Relaxed point defects in SiTa2Te4 (P21/c)

Each is one defect in a periodic cell, named by the atoms that it adds and removes. Nearby atoms may have rearranged, and its site needn't be the most stable one. Unless it was free, the lattice is the bulk crystal's, which may come from another functional.

Ta in place of one Si atom (Si7Ta17Te32, charge -1), loosely relaxed in r2SCAN+rVV10:
56
Lattice="5.7521 -7.8646 6.1566 5.7521 7.8646 6.1566 -3.6678 0 12.1482" pbc="T T T"
Te 1.304 0.859 2.254
Te 0.491 -0.905 4.934
Si 5.757 -0.005 6.17
Ta 5.574 2.686 6.769
Te 3.552 4.831 6.94
Te 3.457 -2.95 6.991
Ta 5.448 -4.997 7.19
Te 3.448 0.905 7.272
Te 7.17 4.828 8.028
Te 7.216 -2.953 8.124
Te -0.392 0.791 8.155
Te 7.066 0.905 8.373
Ta 5.033 -1.226 8.578
Ta 5.032 6.627 8.562
Si 4.851 3.958 9.162
Si 4.784 -3.835 9.363
Ta 4.648 1.287 9.828
Ta 4.629 -6.605 9.862
Te 2.616 -0.848 10.041
Te 2.507 3.034 10.313
Te 2.494 -4.808 10.356
Te -1.339 -0.899 10.98
Te 6.234 -0.852 11.138
Te 6.146 -4.813 11.446
Te 6.153 3.048 11.406
Ta 4.107 5.173 11.581
Ta 4.093 -2.661 11.662
Si 3.931 7.842 12.183
Si 3.918 0.001 12.255
Ta 3.737 -5.22 12.86
Ta 3.731 2.657 12.855
Te 1.676 4.77 13.005
Te 1.678 -3.07 13.09
Te 1.601 0.854 13.376
Te 9.182 0.855 13.465
Te 5.35 4.775 14.107
Te 5.329 -3.07 14.183
Te 5.218 0.86 14.472
Ta 3.217 6.539 14.542
Ta 3.196 -1.297 14.657
Si 2.998 -3.977 15.313
Si 2.999 3.914 15.255
Ta 2.921 -6.65 15.533
Ta 2.807 1.237 15.914
Te 0.784 -0.924 16.108
Te 8.364 -0.904 16.146
Te 0.685 3.041 16.382
Te 0.757 -5.026 16.579
Te 4.393 -0.932 17.201
Te 4.315 3.043 17.47
Te 4.157 -5.033 17.605
Ta 2.296 5.205 17.612
Ta 2.256 -2.707 17.745
Ta 2.175 -7.299 18.044
Te 7.315 0.812 19.324
Te 6.551 -0.89 22.208

Ta in place of one Te atom (Si8Ta17Te31, charge +1), relaxed in r2SCAN+rVV10:
56
Lattice="5.7521 -7.8646 6.1566 5.7521 7.8646 6.1566 -3.6678 0 12.1482" pbc="T T T"
Te 1.282 0.891 2.18
Te 0.452 -0.898 4.928
Ta 5.524 -5.18 6.748
Ta 5.564 2.665 6.781
Te 3.489 -3.04 6.915
Te 3.51 4.789 6.951
Te 3.42 0.869 7.249
Te 7.114 -3.049 8.021
Te 7.128 4.805 8.098
Te -0.536 0.874 8.278
Te 7.026 0.853 8.382
Ta 4.986 -1.273 8.546
Ta 5.006 6.583 8.545
Si 4.795 -3.936 9.155
Si 4.78 3.915 9.193
Ta 4.62 -6.609 9.799
Ta 4.599 1.256 9.805
Te 2.56 -0.861 10.023
Te 2.486 -4.834 10.296
Te 2.461 2.991 10.403
Te -1.346 -0.836 11.041
Te 6.141 -0.851 11.1
Te 6.121 -4.808 11.365
Te 6.102 3.016 11.399
Ta 4.079 -2.683 11.578
Ta 4.062 5.157 11.608
Si 3.906 7.842 12.214
Si 3.694 0.005 12.321
Si 11.473 0.009 12.288
Ta 3.717 -5.219 12.826
Ta 3.73 2.57 12.932
Te 1.696 -3.068 13.02
Te 1.694 4.753 13.085
Te 9.165 0.86 13.413
Ta 1.578 0.992 13.779
Te 5.335 -3.097 14.089
Te 5.347 4.811 14.118
Te 5.33 0.818 14.44
Ta 3.245 -1.264 14.578
Ta 3.206 6.588 14.631
Si 2.99 -3.942 15.229
Si 3.101 3.942 15.304
Ta 2.793 -6.598 15.878
Te 0.798 -0.77 15.899
Ta 2.934 1.308 15.952
Te 8.35 -0.903 16.156
Te 0.647 -4.81 16.358
Te 0.723 3.052 16.379
Te 4.408 -0.917 17.18
Te 4.272 -4.801 17.476
Ta 2.231 -2.653 17.603
Te 4.359 3.136 17.56
Ta 2.286 5.209 17.688
Si 2.106 0.004 18.307
Te 7.341 0.85 19.495
Te 6.534 -0.896 22.218

Si in place of one Ta atom (Si9Ta15Te32, charge -1), loosely relaxed in r2SCAN+rVV10:
56
Lattice="5.7521 -7.8646 6.1566 5.7521 7.8646 6.1566 -3.6678 0 12.1482" pbc="T T T"
Te 1.292 0.91 2.22
Te 0.498 -0.92 4.926
Si 5.741 -7.823 6.155
Ta 5.56 2.671 6.748
Ta 5.552 -5.096 6.822
Te 3.536 4.828 6.946
Te 3.58 -2.904 7.033
Te 3.415 0.927 7.153
Te 7.15 4.83 8.026
Te 7.075 -2.887 8.086
Te -0.532 0.873 8.308
Te 7.133 0.94 8.274
Ta 5.029 6.61 8.534
Si 4.874 -1.569 9.084
Si 4.846 3.87 9.138
Si 4.822 -4.025 9.245
Ta 4.686 1.048 9.674
Ta 4.633 -6.639 9.863
Te 2.434 -0.848 10.145
Te 2.501 -4.838 10.338
Te 2.569 2.954 10.267
Te -1.367 -0.856 11.016
Te 6.323 -0.856 11.322
Te 6.123 2.963 11.33
Te 6.16 -4.84 11.431
Ta 4.115 -2.691 11.605
Ta 4.118 5.154 11.55
Si 3.929 -0.034 12.214
Si 3.925 7.835 12.225
Ta 3.738 2.645 12.826
Ta 3.742 -5.199 12.87
Te 1.705 4.805 13.001
Te 1.701 -3.075 13.058
Te 1.606 0.895 13.335
Te 9.189 0.927 13.454
Te 5.34 4.798 14.088
Te 5.329 -3.072 14.151
Te 5.232 0.899 14.435
Ta 3.211 -1.251 14.608
Ta 3.2 6.604 14.619
Si 3.008 3.935 15.234
Si 2.998 -3.905 15.292
Ta 2.8 -6.572 15.916
Ta 2.814 1.277 15.868
Te 0.784 -0.847 15.989
Te 8.361 -0.904 16.144
Te 0.677 3.09 16.339
Te 0.659 -4.756 16.444
Te 4.448 -0.838 17.107
Te 4.317 3.089 17.441
Te 4.296 -4.759 17.545
Ta 2.291 -2.577 17.616
Ta 2.265 5.218 17.651
Si 2.083 0.004 18.292
Te 7.364 0.881 19.517
Te 6.531 -0.844 22.225

Te in place of one Ta atom (Si8Ta15Te33, charge +1), loosely relaxed in r2SCAN+rVV10:
56
Lattice="5.7521 -7.8646 6.1566 5.7521 7.8646 6.1566 -3.6678 0 12.1482" pbc="T T T"
Te 1.295 0.855 2.208
Te 0.497 -0.915 4.936
Ta 5.573 -5.209 6.732
Ta 5.56 2.684 6.785
Te 3.528 -3.179 6.911
Te 3.533 4.823 6.945
Te 3.417 0.983 7.209
Te 7.187 -3.172 8.019
Te 7.161 4.838 8.031
Te -0.53 0.885 8.281
Te 7.11 0.992 8.323
Ta 5.029 6.585 8.535
Te 4.904 -1.463 8.973
Si 4.844 -4.198 9.176
Si 4.845 3.926 9.161
Ta 4.659 1.269 9.768
Ta 4.629 -6.667 9.865
Te 2.368 -0.749 10.196
Te 2.519 -4.815 10.314
Te 2.536 3.057 10.322
Te -1.358 -0.864 11.012
Te 6.149 -4.815 11.402
Te 6.354 -0.766 11.405
Te 6.124 3.065 11.395
Ta 4.115 -2.645 11.601
Ta 4.106 5.194 11.591
Si 3.918 7.849 12.223
Si 3.925 0.02 12.251
Ta 3.744 -5.179 12.842
Ta 3.736 2.681 12.862
Te 1.707 -3.049 13.037
Te 1.689 4.82 13.04
Te 1.603 0.912 13.359
Te 9.189 0.869 13.446
Te 5.324 -3.051 14.13
Te 5.334 4.827 14.133
Te 5.231 0.913 14.463
Ta 3.199 -1.245 14.638
Ta 3.196 6.605 14.625
Si 3.003 -3.923 15.244
Si 3.007 3.946 15.251
Ta 2.809 -6.592 15.882
Ta 2.816 1.299 15.884
Te 0.789 -0.858 16.034
Te 8.35 -0.911 16.151
Te 0.672 -4.799 16.355
Te 0.679 3.074 16.366
Te 4.419 -0.86 17.138
Te 4.319 -4.788 17.463
Te 4.319 3.087 17.461
Ta 2.29 -2.654 17.599
Ta 2.268 5.213 17.654
Si 2.092 -0.005 18.274
Te 7.363 0.888 19.491
Te 6.526 -0.862 22.216
Si 7.827 -0.004 24.438

Te in place of one Ta atom (Si8Ta15Te33, charge -1), loosely relaxed in r2SCAN+rVV10:
56
Lattice="5.7521 -7.8646 6.1566 5.7521 7.8646 6.1566 -3.6678 0 12.1482" pbc="T T T"
Te 1.303 0.842 2.205
Te 0.51 -0.91 4.942
Si 5.747 -0.041 6.168
Ta 5.587 -5.258 6.706
Ta 5.563 2.671 6.777
Te 3.571 -3.201 6.924
Te 3.534 4.809 6.958
Te 3.407 0.976 7.221
Te 7.149 -3.187 8.002
Te 7.157 4.819 8.04
Te -0.527 0.875 8.27
Te 7.106 0.979 8.341
Ta 5.03 6.575 8.552
Te 4.875 -1.331 9.036
Si 4.857 -4.163 9.146
Si 4.841 3.925 9.181
Ta 4.633 1.285 9.846
Ta 4.641 -6.662 9.855
Te 2.327 -0.722 10.24
Te 2.533 -4.808 10.303
Te 2.51 3.067 10.334
Te -1.361 -0.878 11.008
Te 6.148 -4.801 11.386
Te 6.367 -0.752 11.442
Te 6.141 3.072 11.419
Ta 4.11 -2.637 11.603
Ta 4.108 5.196 11.593
Si 3.925 7.846 12.213
Si 3.924 0.016 12.284
Ta 3.75 -5.189 12.825
Ta 3.732 2.686 12.872
Te 1.713 -3.072 13.048
Te 1.684 4.818 13.043
Te 1.602 0.914 13.386
Te 9.194 0.862 13.446
Te 5.323 -3.069 14.128
Te 5.337 4.823 14.136
Te 5.217 0.921 14.495
Ta 3.207 -1.251 14.632
Ta 3.2 6.599 14.615
Si 3.008 -3.93 15.265
Si 2.998 3.929 15.267
Ta 2.811 -6.604 15.868
Ta 2.8 1.259 15.928
Te 0.782 -0.89 16.032
Te 8.351 -0.9 16.147
Te 0.664 -4.844 16.345
Te 0.672 3.068 16.369
Te 4.429 -0.888 17.149
Te 4.343 -4.849 17.463
Te 4.32 3.074 17.465
Ta 2.297 -2.693 17.592
Ta 2.267 5.199 17.659
Si 2.072 7.838 18.281
Te 7.369 0.878 19.48
Te 6.528 -0.876 22.21

Te in place of one Si atom (Si15Ta32Te65, charge +2), relaxed in r2SCAN+rVV10:
112
Lattice="-3.9182 7.8646 -12.2307 -3.9182 -7.8646 -12.2307 -15.172 0 -0.165" pbc="T T T"
Te -14.118 0.87 -22.329
Te -21.678 0.979 -22.216
Ta -16.142 -1.272 -22.142
Ta -8.596 -1.259 -21.947
Ta -16.529 1.256 -20.885
Te -18.553 -0.887 -20.696
Ta -8.969 1.284 -20.721
Te -11.005 -0.87 -20.544
Te -14.931 -0.886 -19.602
Te -7.352 -0.877 -19.448
Te -15.028 3.036 -19.304
Te -7.457 3.09 -19.16
Ta -17.059 -2.675 -19.104
Ta -9.48 -2.657 -19
Si -17.252 -0.019 -18.48
Si -9.683 0.008 -18.334
Ta -17.446 2.635 -17.861
Te -19.477 -3.07 -17.659
Ta -9.868 2.688 -17.727
Te -11.896 -3.054 -17.559
Te -19.577 0.851 -17.353
Te -11.997 0.891 -17.239
Te -15.846 -3.072 -16.56
Te -15.836 4.767 -16.602
Te -8.267 -3.059 -16.46
Te -8.263 4.83 -16.455
Te -15.949 0.852 -16.263
Ta -17.98 -1.281 -16.066
Te -8.369 0.887 -16.144
Ta -10.399 -1.265 -15.963
Si -18.159 3.888 -15.478
Si -18.169 -3.93 -15.441
Si -10.592 -3.93 -15.342
Si -10.589 3.942 -15.332
Ta -18.361 1.243 -14.815
Ta -10.78 1.269 -14.705
Te -12.811 -0.873 -14.525
Te -5.222 -0.885 -14.452
Te -12.915 -4.806 -14.222
Te -5.328 3.027 -14.155
Te -12.91 3.064 -14.221
Te -5.31 -4.835 -14.119
Te -16.632 6.883 -13.666
Te -16.764 -0.886 -13.526
Te -9.182 -0.878 -13.43
Te -9.179 6.997 -13.432
Te -16.891 -4.836 -13.198
Te -16.856 3.022 -13.22
Te -9.283 -4.808 -13.124
Te -9.279 3.061 -13.12
Ta -18.865 5.129 -13.117
Ta -18.9 -2.662 -13.011
Ta -11.311 -2.667 -12.943
Ta -11.309 5.204 -12.942
Si -11.503 0 -12.313
Si -3.918 0 -12.231
Ta -11.698 -5.204 -11.684
Ta -11.696 2.667 -11.683
Ta -4.106 2.662 -11.615
Ta -4.14 -5.129 -11.509
Te -13.728 -3.061 -11.505
Te -13.724 4.808 -11.501
Te -6.151 -3.023 -11.406
Te -6.115 4.837 -11.429
Te -13.828 -6.996 -11.194
Te -13.826 0.878 -11.196
Te -6.242 0.887 -11.099
Te -6.373 -6.883 -10.96
Te -17.678 -3.027 -10.471
Te -17.696 4.835 -10.507
Te -10.097 -3.065 -10.404
Te -10.092 4.807 -10.405
Te -17.785 0.885 -10.174
Te -10.196 0.874 -10.101
Ta -12.227 -1.269 -9.921
Ta -4.646 -1.243 -9.811
Si -12.418 -3.942 -9.293
Si -12.415 3.931 -9.284
Si -4.838 3.93 -9.185
Si -4.847 -3.888 -9.148
Ta -12.608 1.265 -8.663
Ta -5.027 1.281 -8.56
Te -14.638 -0.887 -8.481
Te -7.058 -0.852 -8.363
Te -14.744 -4.83 -8.171
Te -14.739 3.059 -8.166
Te -7.161 3.073 -8.066
Te -7.171 -4.768 -8.023
Te -11.01 -0.891 -7.387
Te -3.429 -0.851 -7.273
Te -11.111 3.054 -7.068
Te -3.529 3.07 -6.968
Ta -13.139 -2.688 -6.899
Ta -5.561 -2.635 -6.764
Si -13.324 -0.008 -6.291
Si -5.754 0.019 -6.146
Ta -13.526 2.657 -5.626
Te -15.549 -3.089 -5.466
Ta -5.947 2.675 -5.522
Te -7.979 -3.036 -5.322
Te -15.654 0.877 -5.177
Te -8.075 0.886 -5.025
Te -12.002 0.871 -4.082
Ta -14.037 -1.284 -3.905
Te -4.454 0.887 -3.93
Ta -6.478 -1.256 -3.741
Ta -14.41 1.259 -2.679
Ta -6.865 1.273 -2.484
Te -1.327 -0.979 -2.408
Te -8.889 -0.87 -2.297
Te -15.17 0 -0.164
Si -7.585 0 -0.082

One interstitial Si atom (Si17Ta32Te64, charge +2), relaxed in r2SCAN+rVV10:
113
Lattice="-3.9182 7.8646 -12.2307 -3.9182 -7.8646 -12.2307 -15.172 0 -0.165" pbc="T T T"
Si -7.843 -0.001 -24.451
Te -21.717 0.879 -22.396
Te -14.111 0.883 -22.313
Ta -16.14 -1.261 -22.134
Ta -8.561 -1.269 -22.046
Ta -16.534 1.271 -20.878
Ta -8.959 1.258 -20.786
Te -18.561 -0.871 -20.692
Te -10.976 -0.886 -20.604
Te -14.936 -0.866 -19.594
Te -7.347 -0.876 -19.506
Te -15.031 3.059 -19.28
Te -7.464 3.056 -19.203
Ta -17.064 -2.658 -19.098
Ta -9.474 -2.667 -19.012
Si -17.264 0.011 -18.481
Si -9.674 -0.002 -18.384
Ta -17.456 2.673 -17.838
Ta -9.87 2.669 -17.751
Te -19.49 -3.05 -17.66
Te -11.891 -3.054 -17.569
Te -19.59 0.888 -17.344
Te -11.996 0.882 -17.258
Te -15.849 -3.041 -16.561
Te -15.855 4.804 -16.553
Te -8.265 -3.055 -16.469
Te -8.263 4.804 -16.473
Te -15.96 0.884 -16.257
Te -8.368 0.879 -16.168
Ta -17.99 -1.261 -16.094
Ta -10.396 -1.261 -15.976
Si -18.179 -3.925 -15.428
Si -10.588 -3.933 -15.353
Si -18.179 3.938 -15.426
Si -10.579 3.939 -15.347
Ta -18.373 1.277 -14.809
Ta -10.78 1.276 -14.722
Te -12.805 -0.866 -14.534
Te -5.232 -0.88 -14.46
Te -12.911 -4.811 -14.223
Te -12.905 3.072 -14.226
Te -5.33 -4.803 -14.14
Te -5.33 3.06 -14.133
Te -16.776 -0.861 -13.556
Te -16.77 6.994 -13.506
Te -9.174 -0.876 -13.434
Te -9.173 7 -13.436
Te -16.868 -4.809 -13.203
Te -16.868 3.061 -13.214
Te -9.284 -4.808 -13.124
Te -9.274 3.058 -13.126
Ta -18.9 -2.669 -13.027
Ta -18.899 5.201 -13.021
Ta -11.314 -2.661 -12.949
Ta -11.298 5.205 -12.938
Si -11.494 -7.864 -12.311
Si -11.456 0.002 -12.324
Si -3.982 0.002 -12.242
Ta -11.69 -5.214 -11.681
Ta -11.688 2.687 -11.691
Ta -4.123 -5.201 -11.603
Ta -4.107 2.668 -11.6
Te -13.728 -3.042 -11.513
Te -13.72 4.814 -11.498
Te -6.155 -3.051 -11.425
Te -6.138 4.803 -11.409
Te -13.824 -6.991 -11.185
Te -13.822 0.919 -11.162
Te -6.25 -6.994 -11.103
Te -6.248 0.876 -11.095
Si -15.691 -1.138 -10.93
Te -17.678 4.806 -10.482
Te -17.713 -3.08 -10.445
Te -10.099 -3.048 -10.405
Te -10.088 4.808 -10.396
Te -17.781 0.892 -10.171
Te -10.201 0.881 -10.083
Ta -12.224 -1.253 -9.9
Ta -4.653 -1.275 -9.814
Si -12.414 3.943 -9.272
Si -12.395 -3.934 -9.239
Si -4.927 -3.947 -9.173
Si -4.826 3.934 -9.186
Ta -12.607 1.265 -8.625
Ta -5.032 1.25 -8.546
Te -7.064 -0.875 -8.368
Te -14.644 -0.829 -8.38
Te -14.747 -4.795 -8.146
Te -7.186 -4.813 -8.065
Te -7.153 3.05 -8.065
Te -14.735 3.06 -8.13
Te -10.996 -0.884 -7.362
Te -3.436 -0.89 -7.273
Te -3.53 3.047 -6.962
Te -11.109 3.065 -7.048
Ta -13.148 -2.664 -6.867
Ta -5.57 -2.666 -6.777
Si -13.251 0.024 -6.152
Si -5.757 -0.001 -6.143
Ta -13.524 2.682 -5.589
Ta -5.945 2.666 -5.52
Te -15.564 -3.052 -5.411
Te -7.98 -3.053 -5.326
Te -15.644 0.878 -5.102
Te -8.073 0.875 -5.029
Te -12.015 0.891 -3.991
Te -4.445 0.879 -3.935
Ta -14.064 -1.264 -3.81
Ta -6.472 -1.264 -3.742
Ta -14.45 1.27 -2.562
Ta -6.859 1.269 -2.489
Te -8.88 -0.872 -2.295
Te -1.306 -0.869 -2.21

One Ta vacancy (Si16Ta31Te64, charge -3), relaxed in r2SCAN+rVV10:
111
Lattice="-3.9182 7.8646 -12.2307 -3.9182 -7.8646 -12.2307 -15.172 0 -0.165" pbc="T T T"
Te -21.715 0.889 -22.409
Te -14.119 0.867 -22.321
Ta -16.142 -1.274 -22.145
Ta -8.56 -1.257 -22.059
Ta -16.537 1.256 -20.882
Ta -8.958 1.286 -20.778
Te -18.56 -0.887 -20.706
Te -10.972 -0.9 -20.62
Te -14.931 -0.881 -19.607
Te -7.35 -0.896 -19.522
Te -15.04 3.054 -19.293
Te -7.439 2.991 -19.152
Ta -17.058 -2.674 -19.119
Ta -9.471 -2.717 -19.051
Si -17.262 -0.006 -18.476
Si -9.669 -0.03 -18.405
Ta -9.873 2.628 -17.754
Ta -17.456 2.67 -17.85
Te -19.47 -3.073 -17.677
Te -11.881 -3.098 -17.596
Te -19.579 0.877 -17.363
Te -11.993 0.825 -17.251
Te -15.849 -3.075 -16.58
Te -15.856 4.811 -16.57
Te -8.26 -3.105 -16.508
Te -8.27 4.791 -16.479
Te -15.958 0.884 -16.267
Te -8.375 0.829 -16.168
Ta -17.976 -1.272 -16.086
Ta -10.388 -1.304 -15.988
Si -10.581 -3.964 -15.36
Si -18.178 -3.926 -15.423
Si -18.184 3.928 -15.44
Si -10.58 3.911 -15.361
Ta -18.375 1.247 -14.809
Ta -10.779 1.231 -14.714
Te -12.801 -0.909 -14.543
Te -5.221 -0.886 -14.51
Te -12.913 -4.814 -14.218
Te -12.905 3.032 -14.219
Te -5.322 3.065 -14.167
Te -5.327 -4.779 -14.141
Te -16.742 -0.873 -13.574
Te -16.766 6.998 -13.53
Te -9.171 -0.91 -13.448
Te -9.183 6.976 -13.434
Te -16.872 -4.785 -13.209
Te -16.872 3.059 -13.24
Te -9.28 -4.816 -13.124
Ta -18.888 -2.624 -13.055
Te -9.282 3.029 -13.128
Ta -18.896 5.217 -13.039
Ta -11.308 -2.686 -12.941
Ta -11.307 5.174 -12.947
Si -11.495 -0.021 -12.319
Si -11.504 7.848 -12.315
Si -3.922 -7.844 -12.229
Si -3.943 -0.056 -12.169
Ta -11.698 -5.212 -11.681
Ta -11.694 2.646 -11.683
Ta -4.108 -5.174 -11.62
Ta -4.114 2.675 -11.618
Te -13.729 -3.066 -11.498
Te -13.719 4.795 -11.504
Te -6.133 4.833 -11.429
Te -6.086 -3.073 -11.344
Te -13.831 -7 -11.188
Te -13.821 0.853 -11.195
Te -6.239 0.905 -11.184
Te -6.235 -6.975 -11.107
Te -17.761 -3.083 -10.455
Te -17.69 4.823 -10.499
Te -10.093 -3.077 -10.399
Te -10.095 4.79 -10.408
Te -17.756 0.91 -10.248
Te -10.192 0.853 -10.099
Ta -12.225 -1.28 -9.909
Si -12.425 -3.943 -9.282
Si -12.419 3.917 -9.285
Si -4.839 -3.762 -9.176
Si -4.83 3.881 -9.233
Ta -4.995 1.121 -8.681
Ta -12.611 1.251 -8.657
Te -14.645 -0.88 -8.47
Te -7.073 -0.853 -8.31
Te -14.751 -4.806 -8.16
Te -14.742 3.046 -8.163
Te -7.114 2.972 -8.086
Te -7.203 -4.868 -8.038
Te -11.015 -0.88 -7.369
Te -3.466 -0.851 -7.23
Te -11.115 3.042 -7.066
Te -3.567 2.967 -7.014
Ta -13.148 -2.666 -6.881
Ta -5.566 -2.74 -6.794
Si -5.748 -0.075 -6.176
Si -13.344 -0.004 -6.245
Ta -13.528 2.663 -5.622
Ta -5.949 2.607 -5.531
Te -15.563 -3.044 -5.439
Te -7.975 -3.073 -5.334
Te -15.662 0.881 -5.115
Te -8.092 0.863 -5.001
Te -12.042 0.877 -4.021
Te -4.455 0.866 -3.908
Ta -14.067 -1.262 -3.836
Ta -6.476 -1.272 -3.748
Ta -14.452 1.276 -2.577
Ta -6.866 1.258 -2.483
Te -8.89 -0.896 -2.296
Te -1.309 -0.867 -2.23

One Si vacancy (Si15Ta32Te64, charge -2), relaxed in r2SCAN+rVV10:
111
Lattice="-3.9182 7.8646 -12.2307 -3.9182 -7.8646 -12.2307 -15.172 0 -0.165" pbc="T T T"
Te -21.749 0.847 -22.403
Te -14.12 0.864 -22.325
Ta -16.151 -1.276 -22.138
Ta -8.589 -1.217 -21.971
Ta -16.535 1.247 -20.885
Ta -8.958 1.304 -20.754
Te -18.565 -0.893 -20.692
Te -10.988 -0.837 -20.571
Te -14.931 -0.891 -19.602
Te -7.353 -0.835 -19.476
Te -15.03 3.033 -19.303
Te -7.455 3.086 -19.167
Ta -17.062 -2.679 -19.099
Ta -9.479 -2.636 -19.006
Si -17.258 -0.025 -18.473
Si -9.674 0.023 -18.366
Ta -17.448 2.644 -17.858
Ta -9.871 2.691 -17.727
Te -19.475 -3.087 -17.64
Te -11.89 -3.044 -17.567
Te -19.574 0.844 -17.347
Te -11.997 0.891 -17.235
Te -15.838 4.771 -16.594
Te -15.856 -3.092 -16.548
Te -8.265 -3.051 -16.468
Te -8.26 4.827 -16.456
Te -15.958 0.848 -16.257
Ta -17.981 -1.298 -16.056
Te -8.372 0.888 -16.146
Ta -10.397 -1.255 -15.966
Si -18.164 3.926 -15.464
Si -18.179 -3.987 -15.405
Si -10.586 -3.925 -15.348
Si -10.583 3.946 -15.34
Ta -18.369 1.239 -14.803
Ta -10.78 1.275 -14.702
Te -12.809 -0.873 -14.527
Te -5.218 -0.91 -14.445
Te -12.914 -4.805 -14.223
Te -5.312 3.042 -14.161
Te -12.908 3.07 -14.22
Te -5.301 -4.909 -14.05
Te -16.796 7.012 -13.552
Te -16.772 -0.907 -13.519
Te -9.182 -0.876 -13.433
Te -9.173 7.005 -13.436
Te -16.871 3.034 -13.231
Ta -18.859 5.208 -13.153
Te -16.931 -4.918 -13.144
Te -9.283 -4.806 -13.122
Te -9.276 3.066 -13.12
Ta -18.897 -2.702 -13.013
Ta -11.313 -2.669 -12.944
Ta -11.305 5.208 -12.944
Si -11.504 0 -12.313
Si -3.918 0 -12.231
Ta -11.703 -5.208 -11.683
Ta -11.695 2.669 -11.683
Ta -4.111 2.702 -11.614
Ta -4.149 -5.208 -11.474
Te -13.732 -3.066 -11.506
Te -13.725 4.806 -11.505
Te -6.077 4.918 -11.483
Te -6.137 -3.034 -11.396
Te -13.835 -7.005 -11.19
Te -13.826 0.875 -11.194
Te -6.211 -7.012 -11.075
Te -6.236 0.906 -11.108
Te -17.707 4.909 -10.576
Te -17.696 -3.042 -10.466
Te -10.1 -3.071 -10.407
Te -10.094 4.805 -10.403
Te -17.79 0.91 -10.182
Te -10.2 0.873 -10.1
Ta -12.228 -1.275 -9.925
Ta -4.64 -1.239 -9.824
Si -12.425 -3.946 -9.287
Si -12.422 3.925 -9.279
Si -4.844 -3.926 -9.163
Si -4.83 3.987 -9.222
Ta -12.611 1.255 -8.661
Ta -5.027 1.298 -8.571
Te -14.636 -0.888 -8.481
Te -7.05 -0.848 -8.37
Te -14.748 -4.827 -8.171
Te -14.744 3.051 -8.159
Te -7.152 3.092 -8.078
Te -7.17 -4.772 -8.032
Te -11.011 -0.891 -7.391
Te -3.434 -0.844 -7.28
Te -11.119 3.044 -7.06
Te -3.533 3.087 -6.986
Ta -13.137 -2.691 -6.9
Ta -5.56 -2.644 -6.769
Si -13.334 -0.023 -6.261
Si -5.75 0.025 -6.154
Ta -13.53 2.636 -5.621
Te -15.553 -3.086 -5.46
Ta -5.946 2.678 -5.528
Te -7.978 -3.034 -5.324
Te -15.655 0.835 -5.15
Te -8.077 0.891 -5.025
Te -12.02 0.837 -4.055
Ta -14.05 -1.304 -3.873
Te -4.443 0.892 -3.935
Ta -6.473 -1.248 -3.742
Ta -14.419 1.217 -2.656
Ta -6.857 1.276 -2.489
Te -8.888 -0.865 -2.302
Te -1.259 -0.847 -2.223
Si -7.586 0 -0.083
